Relaxed structures: Fddd TiGe2(111) on Fm-3m TiC(100)

3 cells of TiGe2(111) on 8 of TiC(100), with [01-1] along [011]; the film is strained by +3.2% and −0.3% in the plane and −0.3% along its normal. The learned potential PET-MAD placed the film on the substrate, for up to three pairs of terminations. DFT then relaxed up to 6 Å on each side of the interface, with the rest of the substrate held and the rest of the film rigid, and the same atoms of each slab alone.

The interface (48 C, 36 Ge and 66 Ti atoms), relaxed in r2SCAN+rVV10:
150
Lattice="-6.1178 0 0 -3.0589 -12.2356 0 0 0 38.4" pbc="T T F"
C -6.119 -9.177 7.525
C -3.06 -9.177 7.525
C -6.119 -6.118 7.525
C -3.06 -6.118 7.525
C -6.119 -3.059 7.525
C -3.06 -3.059 7.525
C -3.06 0 7.525
C -0.001 0 7.525
Ti -7.649 -10.706 7.626
Ti -4.59 -10.706 7.626
Ti -7.649 -7.647 7.626
Ti -4.59 -7.647 7.626
Ti -4.59 -4.588 7.626
Ti -1.531 -4.588 7.626
Ti -4.59 -1.529 7.626
Ti -1.531 -1.529 7.626
Ti -6.119 -12.234 9.715
Ti -3.06 -12.234 9.715
C -7.649 -10.707 9.698
C -4.59 -10.707 9.698
Ti -6.119 -9.175 9.715
Ti -3.06 -9.175 9.715
C -7.649 -7.648 9.698
C -4.59 -7.648 9.698
Ti -6.119 -6.116 9.715
Ti -3.06 -6.116 9.715
C -4.59 -4.589 9.698
C -1.531 -4.589 9.698
Ti -6.119 -3.057 9.715
Ti -3.06 -3.057 9.715
C -4.59 -1.53 9.698
C -1.531 -1.53 9.698
Ti -7.648 -10.704 11.859
Ti -4.589 -10.704 11.859
C -6.118 -9.178 11.852
C -3.059 -9.178 11.852
Ti -7.648 -7.645 11.859
Ti -4.589 -7.645 11.859
C -6.118 -6.119 11.852
C -3.059 -6.119 11.852
Ti -4.589 -4.586 11.859
Ti -1.531 -4.586 11.859
C -6.118 -3.06 11.852
C -3.059 -3.06 11.852
Ti -4.589 -1.527 11.859
Ti -1.531 -1.527 11.859
C -3.059 -0.001 11.852
C 0 -0.001 11.852
Ti -9.17 -12.232 14.009
Ti -6.114 -12.232 14.01
C -7.641 -10.705 14.029
C -4.583 -10.702 14.033
Ti -6.112 -9.175 14.005
Ti -3.058 -9.176 14.008
C -4.587 -7.65 14.016
C -7.648 -7.645 14.031
Ti -6.118 -6.115 14.004
Ti -3.058 -6.117 14.006
C -4.589 -4.585 14.019
C -1.528 -4.588 14.007
Ti -6.113 -3.052 14.003
Ti -3.054 -3.048 14.004
C -4.58 -1.521 14.012
C -1.524 -1.522 14.028
Ti -7.631 -10.702 16.143
Ti -7.657 -7.657 16.145
Ti -4.581 -4.58 16.131
Ti -1.538 -4.574 16.133
Ti -1.513 -1.505 16.145
C -9.172 -12.225 16.208
C -6.095 -12.22 16.218
Ti -4.578 -10.72 16.151
C -6.115 -9.181 16.202
C -3.05 -9.185 16.209
Ti -4.582 -7.659 16.152
C -6.117 -6.117 16.188
C -3.064 -6.117 16.194
C -6.11 -3.038 16.159
C -3.045 -3.044 16.181
Ti -4.57 -1.505 16.152
Ti -6.124 -6.1 18.206
C -1.516 -4.609 18.239
Ti -6.105 -3.034 18.188
Ti -3.029 -3.026 18.232
Ti -9.147 -12.216 18.292
Ti -6.11 -12.2 18.316
Ti -6.131 -9.177 18.259
Ti -3.029 -9.228 18.273
C -4.582 -7.665 18.28
Ti -3.06 -6.12 18.274
C -4.62 -4.568 18.304
C -4.539 -1.497 18.265
C -7.617 -10.705 18.412
C -7.658 -7.631 18.386
C -4.563 -10.712 18.463
C -1.488 -1.541 18.496
Ge -4.658 -7.8 20.214
Ge -1.662 -4.375 20.183
Ge -4.579 -1.595 20.227
Ge -4.842 -4.266 20.262
Ge -7.828 -7.672 20.437
Ge -4.468 -11.283 20.584
Ti -1.154 -1.739 20.63
Ti -6.391 -9.706 21.35
Ti -3.394 -5.832 21.564
Ti -3.474 -9.02 22.221
Ge -8.425 -11.319 22.294
Ti -3.348 -0.703 22.28
Ti -6.521 -4.981 22.36
Ge -5.558 -7.368 22.645
Ge -2.603 -3.254 22.574
Ge -5.457 -2.515 23.293
Ge -5.352 -10.649 23.467
Ge -2.259 -6.643 23.569
Ge -7.482 -9.087 23.808
Ge -1.321 -0.864 23.799
Ge -4.4 -4.905 23.857
Ge -4.471 -0.026 24.708
Ge -4.455 -8.154 24.809
Ge -1.394 -4.032 24.751
Ti -3.353 -10.556 25.103
Ti -3.402 -2.378 25.142
Ti -6.415 -6.432 25.199
Ti -6.41 -9.754 26.105
Ti -3.351 -5.675 26.105
Ti -6.41 -1.596 26.105
Ge -5.396 -12.156 26.374
Ge -2.337 -8.078 26.374
Ge -5.396 -3.999 26.374
Ge -8.428 -11.328 27.394
Ge -5.369 -7.249 27.394
Ge -2.31 -3.171 27.394
Ge -4.382 -9.716 27.747
Ge -7.441 -5.638 27.747
Ge -4.382 -1.559 27.747
Ge -7.372 -8.906 28.521
Ge -4.314 -4.827 28.521
Ge -1.255 -0.749 28.521
Ti -6.378 -11.322 29.031
Ti -3.319 -7.244 29.031
Ti -6.378 -3.165 29.031
Ti -3.299 -10.609 29.917
Ti -6.358 -6.53 29.917
Ti -3.299 -2.452 29.917
Ge -5.165 -8.875 30.352
Ge -2.106 -4.796 30.352
Ge -5.165 -0.718 30.352
Ge -7.783 -8.729 30.951
Ge -4.724 -4.651 30.951
Ge -1.665 -0.572 30.951

The strained slab of Fddd TiGe2(111) alone (36 Ge and 18 Ti atoms), relaxed in r2SCAN+rVV10:
54
Lattice="-6.1178 0 0 -3.0589 -12.2356 0 0 0 24" pbc="T T F"
Ge -8.093 -11.482 6.62
Ge -5.034 -7.404 6.62
Ge -1.975 -3.325 6.62
Ge -4.592 -11.357 7.207
Ge -7.651 -7.279 7.207
Ge -4.592 -3.2 7.207
Ti -6.436 -9.621 7.682
Ti -3.377 -5.542 7.682
Ti -6.436 -1.464 7.682
Ti -3.367 -8.933 8.6
Ti -6.426 -4.854 8.6
Ti -3.367 -0.776 8.6
Ge -8.478 -11.32 9.044
Ge -5.419 -7.241 9.044
Ge -2.36 -3.163 9.044
Ge -5.34 -10.578 9.833
Ge -2.281 -6.499 9.833
Ge -5.34 -2.421 9.833
Ge -7.403 -8.923 10.209
Ge -4.344 -4.845 10.209
Ge -1.285 -0.766 10.209
Ge -7.425 -12.195 11.21
Ge -4.367 -8.116 11.21
Ge -1.308 -4.038 11.21
Ti -3.323 -10.496 11.5
Ti -6.381 -6.417 11.5
Ti -3.323 -2.338 11.5
Ti -6.357 -9.676 12.507
Ti -3.298 -5.598 12.507
Ti -6.357 -1.519 12.507
Ge -5.343 -12.079 12.776
Ge -2.284 -8.001 12.776
Ge -5.343 -3.922 12.776
Ge -8.375 -11.251 13.796
Ge -5.316 -7.172 13.796
Ge -2.257 -3.094 13.796
Ge -4.329 -9.639 14.149
Ge -7.388 -5.561 14.149
Ge -4.329 -1.482 14.149
Ge -7.319 -8.829 14.924
Ge -4.26 -4.75 14.924
Ge -1.201 -0.672 14.924
Ti -6.325 -11.245 15.433
Ti -3.266 -7.167 15.433
Ti -6.325 -3.088 15.433
Ti -3.246 -10.532 16.319
Ti -6.305 -6.453 16.319
Ti -3.246 -2.375 16.319
Ge -5.112 -8.797 16.754
Ge -2.053 -4.719 16.754
Ge -5.112 -0.64 16.754
Ge -7.73 -8.652 17.353
Ge -4.671 -4.574 17.353
Ge -1.612 -0.495 17.353
